Relaxed structures from a DFT study of the threading edge (a-type) dislocation in ZnO (P63mc)

They can include metastable forms and reference structures, such as a clean host or a free molecule. Learned potentials proposed many of the starting structures, and made any amorphous part.

A clean dipole's atoms and cell (170 O and 170 Zn atoms), relaxed in r2SCAN:
340
Lattice="27.3435 0 -0.0004 1.6446 28.0672 0.0074 0 0 5.2113" pbc="T T T"
Zn 21.33 19.674 0.15
O 3.356 8.879 1.949
O 9.129 9.231 1.941
O 6.19 9.269 1.934
O 4.569 12.002 1.942
O 10.748 11.975 1.946
O 21.323 14.128 1.946
O 24.367 14.244 1.945
O 18.285 14.264 1.949
O 27.361 14.519 1.948
O 19.835 17.05 1.936
O 22.812 17.019 1.931
O 25.768 17.333 1.943
O 16.875 17.352 1.948
O 18.56 20.179 1.941
O 24.08 20.154 1.934
O 19.642 0.175 1.988
O 23.03 0.205 1.984
O 16.255 0.26 1.986
O 26.462 0.332 1.98
O 12.831 0.443 1.984
O 2.573 0.515 1.98
O 9.403 0.633 1.987
O 6.006 0.659 1.986
O 17.965 2.923 1.98
O 21.333 2.892 1.979
O 24.72 2.946 1.977
O 14.576 3.039 1.98
O 0.802 3.082 1.977
O 11.147 3.244 1.985
O 4.258 3.289 1.983
O 7.703 3.457 1.999
O 19.671 5.639 1.972
O 23.002 5.642 1.971
O 16.338 5.713 1.973
O 26.357 5.724 1.969
O 2.41 5.891 1.97
O 12.971 5.865 1.974
O 9.53 6.148 1.987
O 5.875 6.198 1.986
O 21.332 8.441 1.963
O 18.151 8.493 1.963
O 24.518 8.492 1.961
O 15.016 8.64 1.962
O 27.66 8.646 1.958
O 11.972 8.852 1.955
O 19.777 11.306 1.957
O 22.879 11.301 1.955
O 25.952 11.45 1.954
O 16.709 11.457 1.957
O 1.621 11.697 1.95
O 13.696 11.686 1.954
O 7.67 12.124 1.95
O 15.29 14.522 1.953
O 3.011 14.778 1.951
O 12.299 14.764 1.954
O 6.096 14.926 1.956
O 9.229 14.92 1.957
O 1.433 17.574 1.954
O 13.867 17.573 1.958
O 4.518 17.722 1.96
O 10.793 17.718 1.962
O 7.658 17.769 1.963
O 21.339 19.993 1.976
O 15.552 20.369 1.957
O 27.077 20.354 1.952
O 2.858 20.484 1.961
O 12.437 20.491 1.965
O 6.049 20.554 1.966
O 9.255 20.556 1.967
O 17.764 22.935 1.986
O 24.81 22.894 1.983
O 14.347 23.142 1.979
O 28.256 23.1 1.975
O 4.298 23.236 1.976
O 7.649 23.29 1.977
O 10.99 23.258 1.978
O 19.585 25.549 2.003
O 22.988 25.526 2.002
O 16.158 25.723 1.992
O 26.421 25.654 1.989
O 2.531 25.837 1.984
O 12.733 25.914 1.988
O 5.953 25.972 1.985
O 9.342 25.999 1.987
Zn 23.111 21.82 2.506
Zn 19.447 21.876 2.516
O 21.286 22.721 2.476
Zn 16.244 2.144 2.599
Zn 19.642 2.057 2.6
Zn 23.038 2.086 2.598
Zn 26.463 2.215 2.596
Zn 12.817 2.331 2.597
Zn 2.574 2.4 2.596
Zn 9.381 2.529 2.599
Zn 6.014 2.553 2.598
Zn 17.988 4.797 2.598
Zn 21.337 4.766 2.598
Zn 24.697 4.821 2.596
Zn 14.622 4.914 2.596
Zn 0.746 4.956 2.594
Zn 11.2 5.119 2.599
Zn 4.196 5.163 2.598
Zn 7.698 5.364 2.602
Zn 19.726 7.504 2.601
Zn 22.94 7.507 2.599
Zn 16.538 7.571 2.6
Zn 26.136 7.581 2.597
Zn 1.922 7.71 2.594
Zn 13.417 7.693 2.598
Zn 4.932 7.904 2.593
Zn 10.396 7.873 2.597
Zn 18.194 10.348 2.6
Zn 21.327 10.296 2.6
Zn 24.464 10.347 2.598
Zn 15.12 10.495 2.597
Zn 27.546 10.499 2.593
Zn 3.212 10.729 2.585
Zn 12.11 10.705 2.589
Zn 6.151 11.095 2.602
Zn 9.167 11.064 2.606
Zn 22.884 13.146 2.594
Zn 19.76 13.151 2.595
Zn 16.697 13.308 2.592
Zn 25.96 13.3 2.589
Zn 13.702 13.543 2.589
Zn 1.612 13.553 2.586
Zn 4.6 13.842 2.597
Zn 10.713 13.817 2.599
Zn 7.66 13.96 2.606
Zn 21.314 15.958 2.589
Zn 18.248 16.106 2.585
Zn 24.401 16.084 2.582
Zn 15.286 16.379 2.589
Zn 27.363 16.374 2.585
Zn 3.025 16.628 2.596
Zn 12.28 16.615 2.598
Zn 6.101 16.775 2.603
Zn 9.21 16.769 2.604
Zn 22.781 18.84 2.58
Zn 19.872 18.877 2.585
Zn 16.986 19.207 2.587
Zn 25.652 19.185 2.583
Zn 1.335 19.431 2.591
Zn 13.956 19.43 2.595
Zn 4.47 19.58 2.597
Zn 7.652 19.628 2.6
Zn 10.829 19.575 2.599
Zn 16.01 22.193 2.576
Zn 26.576 22.17 2.569
Zn 2.633 22.339 2.585
Zn 12.643 22.347 2.59
Zn 5.984 22.418 2.594
Zn 9.312 22.42 2.596
Zn 21.282 24.683 2.565
Zn 17.83 24.806 2.6
Zn 24.734 24.762 2.598
Zn 14.4 25.015 2.599
Zn 28.191 24.97 2.595
Zn 4.272 25.109 2.598
Zn 11.017 25.13 2.601
Zn 7.653 25.162 2.601
Zn 19.573 27.439 2.61
Zn 22.988 27.414 2.61
Zn 26.42 27.537 2.603
Zn 16.146 27.609 2.604
Zn 2.531 27.719 2.601
Zn 12.719 27.799 2.604
Zn 5.965 27.855 2.603
Zn 9.343 27.88 2.606
Zn 7.647 8.388 2.78
O 4.913 7.903 4.548
O 6.171 11.045 4.55
O 21.313 15.938 4.543
O 18.231 16.082 4.545
O 24.415 16.063 4.541
O 19.847 18.826 4.527
O 22.793 18.796 4.521
O 19.642 2.072 4.589
O 23.038 2.105 4.586
O 16.245 2.16 4.588
O 26.462 2.239 4.583
O 12.817 2.349 4.589
O 2.574 2.422 4.586
O 9.384 2.532 4.594
O 6.011 2.556 4.593
O 17.99 4.81 4.58
O 21.337 4.78 4.578
O 24.694 4.838 4.577
O 14.625 4.928 4.58
O 0.744 4.975 4.577
O 11.198 5.135 4.588
O 4.201 5.182 4.586
O 7.703 5.325 4.604
O 19.727 7.509 4.568
O 22.937 7.514 4.567
O 16.541 7.572 4.566
O 26.132 7.585 4.562
O 1.915 7.712 4.556
O 13.421 7.692 4.561
O 10.405 7.871 4.554
O 7.637 8.063 4.613
O 18.189 10.343 4.564
O 21.326 10.295 4.563
O 24.467 10.344 4.561
O 15.112 10.485 4.562
O 27.553 10.492 4.558
O 3.219 10.729 4.552
O 12.101 10.701 4.557
O 9.143 11.007 4.555
O 19.753 13.141 4.556
O 22.888 13.137 4.555
O 16.681 13.293 4.557
O 25.974 13.287 4.553
O 1.625 13.544 4.555
O 13.688 13.531 4.559
O 4.617 13.82 4.556
O 10.694 13.793 4.56
O 7.659 13.934 4.56
O 15.279 16.367 4.559
O 27.368 16.365 4.555
O 3.034 16.615 4.562
O 12.27 16.6 4.565
O 6.105 16.762 4.566
O 9.205 16.755 4.567
O 16.993 19.198 4.558
O 25.641 19.179 4.551
O 1.332 19.42 4.566
O 13.958 19.418 4.57
O 4.47 19.573 4.571
O 7.651 19.622 4.573
O 10.828 19.567 4.573
O 19.401 21.9 4.606
O 23.169 21.859 4.602
O 15.996 22.197 4.583
O 26.594 22.178 4.579
O 2.638 22.345 4.58
O 12.638 22.35 4.583
O 5.985 22.424 4.581
O 9.311 22.425 4.582
Zn 21.292 22.678 4.605
O 17.827 24.828 4.6
O 24.738 24.789 4.599
O 14.399 25.03 4.592
O 28.192 24.993 4.589
O 4.272 25.126 4.588
O 11.016 25.143 4.59
O 7.652 25.176 4.589
O 19.573 27.447 4.606
O 22.987 27.424 4.605
O 16.144 27.629 4.598
O 26.421 27.563 4.595
O 2.532 27.744 4.592
O 12.72 27.814 4.596
O 5.963 27.871 4.594
O 9.342 27.893 4.596
O 21.282 24.662 4.652
Zn 5.928 6.247 5.147
Zn 19.641 0.189 5.208
Zn 23.029 0.222 5.204
Zn 16.255 0.275 5.205
Zn 26.463 0.358 5.2
Zn 2.574 0.539 5.2
Zn 12.829 0.463 5.202
Zn 9.403 0.643 5.201
Zn 6.004 0.669 5.201
Zn 17.964 2.937 5.202
Zn 21.333 2.907 5.202
Zn 24.72 2.965 5.198
Zn 0.805 3.104 5.195
Zn 14.575 3.055 5.198
Zn 4.263 3.313 5.193
Zn 11.143 3.263 5.195
Zn 7.702 3.44 5.197
Zn 19.67 5.644 5.197
Zn 23.004 5.649 5.195
Zn 16.333 5.716 5.191
Zn 26.363 5.73 5.186
Zn 2.431 5.899 5.169
Zn 12.955 5.869 5.176
Zn 9.49 6.175 5.156
Zn 21.331 8.436 5.201
Zn 18.15 8.485 5.201
Zn 24.517 8.485 5.198
Zn 15.018 8.627 5.198
Zn 27.657 8.634 5.194
Zn 11.981 8.845 5.195
Zn 3.342 8.876 5.191
Zn 6.196 9.228 5.204
Zn 9.109 9.182 5.211
Zn 19.772 11.293 5.204
Zn 22.882 11.289 5.203
Zn 16.699 11.442 5.201
Zn 25.96 11.437 5.198
Zn 1.624 11.688 5.192
Zn 13.69 11.674 5.196
Zn 4.581 11.982 5.195
Zn 10.733 11.952 5.197
Zn 7.669 12.106 5.207
Zn 21.322 14.103 5.203
Zn 18.268 14.24 5.199
Zn 24.383 14.223 5.197
Zn 15.275 14.51 5.194
Zn 27.374 14.509 5.19
Zn 12.284 14.748 5.2
Zn 3.023 14.765 5.197
Zn 6.099 14.918 5.206
Zn 9.223 14.911 5.207
Zn 19.813 16.996 5.198
Zn 22.831 16.97 5.195
Zn 16.865 17.345 5.192
Zn 25.776 17.33 5.188
Zn 1.439 17.566 5.201
Zn 13.859 17.563 5.203
Zn 4.52 17.718 5.208
Zn 10.788 17.713 5.21
Zn 7.656 17.767 5.21
Zn 24.062 20.146 5.189
Zn 18.571 20.171 5.193
Zn 15.556 20.367 5.205
Zn 27.07 20.355 5.201
Zn 2.853 20.487 5.207
Zn 12.44 20.492 5.21
Zn 6.046 20.559 5.209
Zn 9.256 20.56 5.211
Zn 24.813 22.913 5.206
Zn 17.764 22.95 5.207
Zn 28.253 23.118 5.203
Zn 14.35 23.154 5.206
Zn 4.295 23.252 5.206
Zn 7.648 23.303 5.208
Zn 10.992 23.27 5.208
Zn 19.591 25.547 5.216
Zn 22.982 25.526 5.216
Zn 16.156 25.741 5.211
Zn 26.422 25.677 5.21
Zn 2.531 25.862 5.207
Zn 12.733 25.929 5.209
Zn 5.952 25.99 5.208
Zn 9.342 26.013 5.209

A clean dipole's atoms and cell (170 O and 170 Zn atoms), relaxed in r2SCAN:
340
Lattice="27.5332 0 0.0411 1.5272 28.0889 -0.006 0 0 5.2113" pbc="T T T"
Zn 25.34 1.525 0.039
Zn 1.269 1.69 0.008
Zn 4.757 1.917 0.015
Zn 11.702 1.951 0.019
Zn 8.237 2.166 0.017
Zn 6.373 4.722 0.017
Zn 10.09 4.766 0.019
Zn 28.154 12.897 0.038
Zn 26.566 15.644 0.047
Zn 2.003 16.05 0.006
Zn 5.06 16.307 0.007
Zn 3.432 19.073 0.022
Zn 6.594 19.191 0.014
Zn 1.624 21.782 0.032
Zn 4.879 21.929 0.018
Zn 8.143 21.991 0.012
Zn 2.99 24.531 0.017
Zn 6.407 24.692 0.013
Zn 9.769 24.735 0.01
Zn 25.179 26.848 0.03
Zn 28.673 27.054 0.046
Zn 4.622 27.263 0.01
Zn 8.072 27.455 0.01
Zn 11.456 27.458 0.01
Zn 6.765 7.978 0.07
Zn 9.699 8.02 0.076
Zn 27.883 18.829 0.071
O 24.728 20.235 0.13
Zn 27.052 24.322 0.057
O 22.065 18.329 1.834
O 6.867 7.906 1.908
O 9.577 7.949 1.913
O 5.161 10.56 1.943
O 11.31 10.624 1.943
O 8.229 10.841 1.928
O 20.474 15.636 1.933
O 19.13 18.804 1.926
O 21.071 21.544 1.882
O 18.59 1.534 2.016
O 21.962 1.467 2.023
O 25.341 1.499 2.033
O 1.27 1.659 1.999
O 15.161 1.702 2.011
O 4.756 1.887 2.01
O 11.703 1.926 2.015
O 8.236 2.141 2.024
O 20.299 4.239 2.011
O 23.631 4.213 2.018
O 16.956 4.337 2.007
O 26.99 4.269 2.028
O 2.881 4.418 1.998
O 13.563 4.497 2.009
O 6.374 4.685 2.02
O 10.087 4.734 2.024
O 21.968 7.008 2.001
O 25.206 7.019 2.01
O 0.895 7.128 1.975
O 18.741 7.09 1.994
O 15.546 7.246 1.989
O 4.056 7.336 1.974
O 12.403 7.432 1.981
O 23.551 9.819 1.993
O 20.397 9.875 1.983
O 26.698 9.902 2.005
O 2.246 10.125 1.965
O 17.291 10.058 1.978
O 14.234 10.271 1.97
O 21.968 12.651 1.969
O 25.087 12.669 1.99
O 18.904 12.867 1.963
O 28.143 12.906 2.005
O 15.88 13.121 1.964
O 3.566 13.294 1.962
O 12.895 13.385 1.958
O 6.631 13.561 1.955
O 9.819 13.585 1.954
O 23.511 15.4 1.954
O 26.568 15.644 2.005
O 17.479 15.969 1.952
O 1.991 16.065 1.979
O 14.456 16.185 1.961
O 5.053 16.315 1.974
O 8.214 16.404 1.97
O 11.378 16.357 1.966
O 24.968 18.278 2.04
O 27.885 18.836 2.044
O 16.065 18.99 1.958
O 3.431 19.077 1.991
O 12.958 19.135 1.97
O 6.593 19.19 1.982
O 9.786 19.207 1.977
Zn 24.974 20.157 2
O 17.851 21.733 1.958
O 1.641 21.781 2.003
O 4.883 21.92 1.992
O 14.643 21.875 1.975
O 8.145 21.982 1.987
O 11.404 21.965 1.982
O 23.474 24.022 2.038
O 19.944 24.265 1.999
O 27.055 24.297 2.045
O 2.99 24.505 2.002
O 16.499 24.491 1.99
O 6.407 24.671 1.998
O 9.769 24.72 1.995
O 13.118 24.66 1.993
O 21.789 26.837 2.018
O 25.18 26.82 2.033
O 18.336 27.027 2.005
O 28.674 27.022 2.037
O 4.622 27.233 1.999
O 14.883 27.247 2.001
O 8.07 27.432 2.004
O 11.458 27.437 2.004
Zn 20.44 17.478 2.549
Zn 22.084 20.075 2.531
Zn 20.261 0.643 2.634
Zn 23.653 0.631 2.644
Zn 16.836 0.819 2.629
Zn 3.061 1.026 2.619
Zn 13.382 1.039 2.626
Zn 6.549 1.238 2.62
Zn 9.924 1.242 2.622
Zn 21.958 3.349 2.638
Zn 18.606 3.417 2.631
Zn 25.318 3.384 2.646
Zn 1.198 3.536 2.616
Zn 15.225 3.579 2.629
Zn 4.675 3.765 2.626
Zn 11.78 3.806 2.631
Zn 8.238 4.068 2.623
Zn 20.332 6.113 2.631
Zn 23.588 6.088 2.639
Zn 26.846 6.141 2.648
Zn 17.098 6.21 2.625
Zn 2.553 6.274 2.609
Zn 13.899 6.356 2.616
Zn 5.81 6.511 2.593
Zn 10.656 6.567 2.596
Zn 21.956 8.874 2.629
Zn 25.148 8.884 2.639
Zn 0.781 8.992 2.604
Zn 18.786 8.955 2.621
Zn 15.684 9.114 2.612
Zn 3.885 9.201 2.583
Zn 12.617 9.298 2.586
Zn 6.808 9.669 2.569
Zn 9.685 9.712 2.571
Zn 20.369 11.73 2.612
Zn 23.53 11.675 2.626
Zn 26.689 11.755 2.64
Zn 17.303 11.922 2.603
Zn 2.231 11.985 2.595
Zn 14.282 12.139 2.592
Zn 5.194 12.395 2.595
Zn 11.287 12.458 2.594
Zn 8.233 12.653 2.6
Zn 21.918 14.492 2.601
Zn 25.108 14.51 2.633
Zn 18.866 14.723 2.588
Zn 28.189 14.753 2.648
Zn 15.884 14.989 2.589
Zn 3.612 15.145 2.61
Zn 12.859 15.236 2.599
Zn 6.661 15.401 2.612
Zn 9.783 15.425 2.608
Zn 23.479 17.212 2.595
Zn 17.524 17.839 2.578
Zn 1.986 17.919 2.629
Zn 14.465 18.043 2.596
Zn 5.049 18.166 2.62
Zn 11.352 18.21 2.608
Zn 8.196 18.257 2.614
Zn 19.357 20.665 2.57
Zn 16.206 20.85 2.59
Zn 3.306 20.935 2.626
Zn 13.002 20.996 2.603
Zn 6.53 21.051 2.616
Zn 9.771 21.069 2.611
O 25.93 21.592 2.645
Zn 21.63 23.327 2.594
Zn 25.321 23.471 2.614
Zn 1.305 23.626 2.617
Zn 18.163 23.578 2.594
Zn 14.77 23.74 2.601
Zn 4.737 23.787 2.613
Zn 11.43 23.833 2.609
Zn 8.099 23.851 2.613
Zn 23.472 25.957 2.634
Zn 20.013 26.141 2.62
Zn 2.93 26.382 2.613
Zn 16.556 26.363 2.613
Zn 13.128 26.539 2.612
Zn 6.389 26.552 2.613
Zn 9.765 26.597 2.615
Zn 27.107 0.815 2.655
Zn 26.606 17.472 2.667
Zn 27.726 20.674 2.695
Zn 26.977 26.178 2.651
O 22.203 20.153 4.364
O 6.806 9.699 4.518
O 9.69 9.741 4.519
O 8.235 12.648 4.548
O 23.512 17.223 4.539
O 20.447 17.475 4.506
O 19.359 20.659 4.545
O 20.26 0.664 4.627
O 23.657 0.654 4.637
O 16.835 0.844 4.618
O 27.109 0.844 4.643
O 3.062 1.057 4.611
O 13.381 1.065 4.617
O 6.551 1.264 4.621
O 9.922 1.266 4.623
O 18.606 3.433 4.615
O 21.958 3.365 4.622
O 25.319 3.404 4.631
O 1.198 3.562 4.599
O 15.226 3.598 4.613
O 4.678 3.795 4.617
O 11.78 3.83 4.623
O 8.239 4.103 4.642
O 20.332 6.12 4.606
O 23.589 6.096 4.613
O 17.096 6.213 4.598
O 26.851 6.151 4.62
O 2.561 6.281 4.581
O 13.897 6.354 4.59
O 5.8 6.508 4.566
O 10.677 6.557 4.571
O 21.956 8.875 4.598
O 25.151 8.885 4.608
O 0.785 8.988 4.572
O 18.784 8.952 4.589
O 15.682 9.103 4.582
O 3.884 9.198 4.564
O 12.62 9.289 4.568
O 20.365 11.727 4.577
O 23.534 11.673 4.591
O 26.699 11.751 4.606
O 17.294 11.909 4.573
O 2.242 11.979 4.569
O 14.271 12.126 4.569
O 5.207 12.388 4.557
O 11.277 12.452 4.556
O 21.923 14.493 4.559
O 25.119 14.507 4.592
O 18.858 14.711 4.555
O 28.195 14.754 4.616
O 15.869 14.973 4.565
O 3.625 15.134 4.577
O 12.845 15.225 4.568
O 6.667 15.395 4.571
O 9.777 15.419 4.568
O 26.594 17.493 4.627
O 17.514 17.823 4.554
O 1.983 17.913 4.6
O 14.455 18.035 4.571
O 5.05 18.163 4.589
O 11.345 18.206 4.578
O 8.193 18.255 4.582
O 16.2 20.847 4.574
O 3.295 20.936 4.606
O 12.997 20.996 4.584
O 6.526 21.055 4.595
O 9.768 21.073 4.59
O 21.642 23.369 4.598
O 1.307 23.638 4.616
O 18.165 23.592 4.593
O 4.736 23.801 4.606
O 11.428 23.845 4.598
O 14.769 23.752 4.595
O 8.098 23.864 4.601
O 23.477 25.978 4.637
O 20.015 26.167 4.615
O 26.978 26.203 4.644
O 2.929 26.408 4.606
O 16.557 26.387 4.606
O 6.389 26.576 4.607
O 9.765 26.616 4.607
O 13.127 26.559 4.606
O 27.673 20.677 4.687
Zn 25.844 21.567 4.687
O 25.33 23.478 4.681
Zn 22.076 18.417 5.098
Zn 21.128 21.509 5.117
Zn 21.959 1.488 5.243
Zn 18.587 1.555 5.234
Zn 15.161 1.725 5.23
Zn 23.629 4.229 5.242
Zn 20.297 4.253 5.234
Zn 26.989 4.286 5.247
Zn 2.881 4.438 5.212
Zn 16.954 4.351 5.224
Zn 13.562 4.511 5.22
Zn 21.965 7.015 5.234
Zn 25.206 7.024 5.242
Zn 0.902 7.13 5.207
Zn 18.737 7.093 5.225
Zn 15.54 7.245 5.217
Zn 4.061 7.338 5.213
Zn 12.406 7.429 5.218
Zn 23.549 9.821 5.237
Zn 20.391 9.876 5.225
Zn 26.702 9.898 5.247
Zn 2.254 10.116 5.204
Zn 17.283 10.053 5.214
Zn 14.227 10.259 5.205
Zn 5.163 10.555 5.196
Zn 11.313 10.619 5.198
Zn 8.231 10.839 5.2
Zn 21.962 12.654 5.221
Zn 25.09 12.665 5.243
Zn 18.892 12.863 5.204
Zn 15.867 13.108 5.199
Zn 3.58 13.28 5.205
Zn 12.884 13.373 5.203
Zn 6.637 13.554 5.207
Zn 9.815 13.578 5.206
Zn 23.51 15.414 5.22
Zn 20.468 15.647 5.18
Zn 17.469 15.956 5.186
Zn 14.446 16.173 5.203
Zn 8.214 16.4 5.215
Zn 11.371 16.351 5.212
Zn 24.944 18.356 5.17
Zn 19.135 18.793 5.155
Zn 16.064 18.98 5.199
Zn 12.954 19.131 5.214
Zn 9.784 19.208 5.219
Zn 17.859 21.727 5.195
Zn 14.643 21.878 5.212
Zn 11.404 21.971 5.219
Zn 23.469 24.049 5.228
Zn 19.945 24.281 5.219
Zn 16.502 24.507 5.217
Zn 13.118 24.674 5.219
Zn 21.785 26.861 5.23
Zn 18.334 27.05 5.226
Zn 14.881 27.27 5.223
